Relaxed surfaces of ZnS2 (Pa-3)

Miller indices refer to the conventional cell with roughly a = 6.0 Å. A slab's termination, or an adsorbate's site, needn't be the most stable one. Unless it was free, the lattice is the bulk crystal's, which may come from another functional.

A (100) slab (16 S and 8 Zn atoms), relaxed in r2SCAN:
24
Lattice="5.949 0 0 0 5.949 0 0 0 24.0599" pbc="T T F"
S 2.375 2.284 6.863
S 0.599 5.258 6.863
Zn 2.763 0.004 7.742
Zn 0.212 2.979 7.742
S 5.339 0.577 8.008
S 3.585 3.552 8.008
S 2.352 0.632 9.986
S 0.623 3.606 9.986
Zn 5.856 0.058 10.407
Zn 3.068 3.033 10.407
S 5.357 2.394 11.149
S 3.566 5.369 11.149
S 2.383 2.394 12.911
S 0.592 5.369 12.911
Zn 2.881 0.058 13.653
Zn 0.093 3.033 13.653
S 5.326 0.632 14.074
S 3.597 3.606 14.074
S 2.365 0.577 16.051
S 0.61 3.552 16.051
Zn 5.737 0.004 16.318
Zn 3.186 2.979 16.318
S 5.35 2.284 17.197
S 3.574 5.258 17.197

A (210) slab (32 S and 16 Zn atoms), relaxed in r2SCAN:
48
Lattice="5.949 0 0 0 13.3025 0 0 0 24.582" pbc="T T F"
S 0.915 3.781 7.245
S 3.295 11.439 7.5
S 3.452 1.693 7.797
Zn 5.445 11.667 7.814
S 5.282 8.294 7.984
S 2.635 3.558 8.325
Zn 5.556 2.394 8.399
Zn 3.136 9.269 8.525
S 0.6 9.842 8.563
S 0.548 0.189 8.786
S 2.307 6.919 8.819
Zn 2.995 13.034 9.266
Zn 0.032 6.84 9.756
S 3.525 6.339 10.402
S 5.285 12.985 10.42
S 5.239 3.184 10.666
S 3.569 9.796 10.81
Zn 2.852 3.996 11
Zn 0.004 10.587 11.011
S 0.517 4.795 11.13
S 2.354 11.431 11.186
S 2.323 1.611 11.369
S 0.561 8.242 11.617
Zn 0.019 1.444 12.297
Zn 2.994 7.867 12.285
S 3.535 1.07 12.965
S 5.297 7.701 13.213
S 5.329 11.183 13.396
S 3.492 4.517 13.452
Zn 5.826 5.316 13.582
Zn 2.978 12.027 13.571
S 0.595 12.818 13.772
S 2.265 6.128 13.916
S 0.551 2.972 14.18
S 2.311 9.629 14.162
Zn 3.007 2.472 14.826
Zn 0.02 9.58 15.316
S 5.282 2.393 15.763
S 3.522 9.123 15.796
S 3.574 12.772 16.019
Zn 0.162 0.043 16.057
Zn 2.582 6.918 16.183
S 5.61 5.754 16.257
S 2.308 1.018 16.598
S 0.478 7.619 16.785
Zn 2.47 10.948 16.768
S 0.32 11.175 17.082
S 3.89 5.531 17.337

A (201) slab (32 S and 16 Zn atoms), relaxed in r2SCAN with the first 19 atoms held:
48
Lattice="5.949 0 0 0 13.3025 0 0 0 24.3218" pbc="T T F"
S 3.573 1.858 10.166
S 2.376 11.705 10.426
S 5.351 9.579 10.701
S 0.598 6.124 10.961
Zn 2.975 5.321 11.228
Zn 0 11.972 11.228
S 5.351 4.518 11.496
S 0.598 1.063 11.756
S 3.573 12.24 12.031
S 2.376 8.784 12.291
Zn 2.975 1.33 12.558
Zn 0 7.981 12.558
S 3.573 7.179 12.826
S 2.376 3.723 13.086
S 5.351 1.598 13.361
S 0.598 11.445 13.621
Zn 0 3.991 13.889
Zn 2.975 10.642 13.889
S 5.351 9.839 14.156
S 2.299 11.568 6.936
S 3.657 10.018 7.352
S 5.524 4.267 7.72
S 2.334 6.542 7.657
Zn 0.089 10.828 7.707
Zn 3.365 4.548 7.964
S 0.579 0.943 8.209
Zn 0.107 6.311 8.676
Zn 2.716 13.226 8.692
S 5.295 12.698 8.843
S 0.6 9.004 9.087
S 3.57 7.023 9.293
Zn 5.818 2.788 9.615
Zn 3.087 9.431 9.649
S 2.335 3.453 9.686
S 0.555 6.341 14.453
S 3.546 4.312 14.699
S 2.292 0.597 14.916
Zn 5.653 0.078 15.131
Zn 3.049 6.787 15.079
S 3.509 12.328 15.562
S 2.393 8.897 15.953
Zn 2.985 2.47 16.085
S 5.289 6.808 16.092
S 0.643 3.313 16.316
Zn 0.112 9.006 16.332
S 5.243 1.782 16.815
S 4.916 10.217 17.824
S 3.303 8.974 17.877

A (511) slab (72 S and 36 Zn atoms), relaxed in r2SCAN with the first 46 atoms held:
108
Lattice="8.4132 0 0 4.2066 21.8582 0 0 0 24.2503" pbc="T T F"
S 2.103 0.572 10.411
S 8.413 7.128 10.405
S 3.361 6.314 10.635
Zn 2.103 8.5 10.638
Zn 6.31 8.5 10.638
S 9.259 10.687 10.641
S 7.156 17.243 10.635
Zn 4.207 19.429 10.638
Zn 8.413 19.429 10.638
S 9.671 21.616 10.641
S 4.207 9.873 10.871
S 10.517 16.429 10.865
S 4.207 3.08 11.55
S 10.517 18.382 11.556
S 7.567 2.266 11.78
Zn 2.103 4.453 11.783
Zn 6.31 4.453 11.783
S 5.053 6.639 11.786
S 2.949 13.195 11.78
Zn 4.207 15.382 11.783
Zn 8.413 15.382 11.783
S 5.464 17.568 11.786
S 8.413 5.825 12.016
S 6.31 12.381 12.01
S 6.31 14.335 12.701
S 4.207 20.89 12.694
Zn 2.103 0.405 12.928
Zn 6.31 0.405 12.928
S 0.846 2.591 12.931
S 7.156 9.147 12.925
Zn 4.207 11.334 12.928
Zn 8.413 11.334 12.928
S 9.671 13.521 12.931
S 7.567 20.076 12.925
S 4.207 1.777 13.161
S 2.103 8.333 13.155
S 2.103 10.287 13.846
S 8.413 16.842 13.839
S 2.949 5.099 14.07
Zn 4.207 7.286 14.073
Zn 8.413 7.286 14.073
S 5.464 9.473 14.076
S 3.361 16.028 14.07
Zn 6.31 18.215 14.073
Zn 10.517 18.215 14.073
S 9.259 20.402 14.076
S 3.794 19.298 6.733
S 4.8 21.098 6.701
S 10.182 11.239 6.935
S 7.253 7.744 7.025
S 4.434 0.1 7.1
S 7.53 18.314 7.092
S 2.173 6.369 7.398
Zn 6.891 20.566 7.411
Zn 8.649 9.578 7.536
Zn 3.65 9.881 7.561
Zn 10.256 20.48 7.609
S 8.249 15.159 7.927
S 5.481 8.075 8.097
S 3.301 14.453 8.127
S 2.957 3.284 8.232
S 2.122 8.274 8.187
S 9.197 18.485 8.332
S 6.455 2.642 8.388
Zn 8.409 5.865 8.4
S 4.156 18.052 8.418
Zn 10.29 16.327 8.515
Zn 6.346 16.695 8.467
Zn 4.063 5.351 8.6
Zn 10.378 12.453 8.948
Zn 4.347 1.468 9.071
S 6.35 4.624 9.056
S 4.266 11.291 9.336
S 4.972 14.774 9.345
S 1.31 3.72 9.44
S 7.541 10.37 9.512
S 8.383 13.849 9.544
S 11.401 21.299 9.521
Zn 8.348 1.721 9.617
Zn 6.303 12.647 9.681
S 6.348 20.442 9.805
S 4.241 19.581 14.304
S 6.267 4.332 14.421
Zn 8.504 3.457 14.994
Zn 4.053 3.082 15.099
S 6.221 6.315 15.06
Zn 10.408 14.129 15.075
Zn 6.42 14.379 15.057
S 7.655 12.249 15.229
S 4.307 12.736 15.173
S 7.033 1.155 15.251
S 1.274 5.524 15.268
S 5.054 16.379 15.285
S 8.473 15.625 15.534
S 1.98 0.327 15.555
Zn 6.67 10.229 15.99
Zn 12.428 21.175 16.106
Zn 8.366 21.302 16.141
S 1.962 2.324 16.201
Zn 9.949 10.155 16.245
S 8.256 8.705 16.371
S 9.336 12.448 16.444
S 5.346 1.45 16.451
S 10.282 18.592 16.808
S 3.671 9.687 16.893
S 4.697 11.468 16.857
S 8.39 19.327 17.245
S 11.709 19.782 17.721
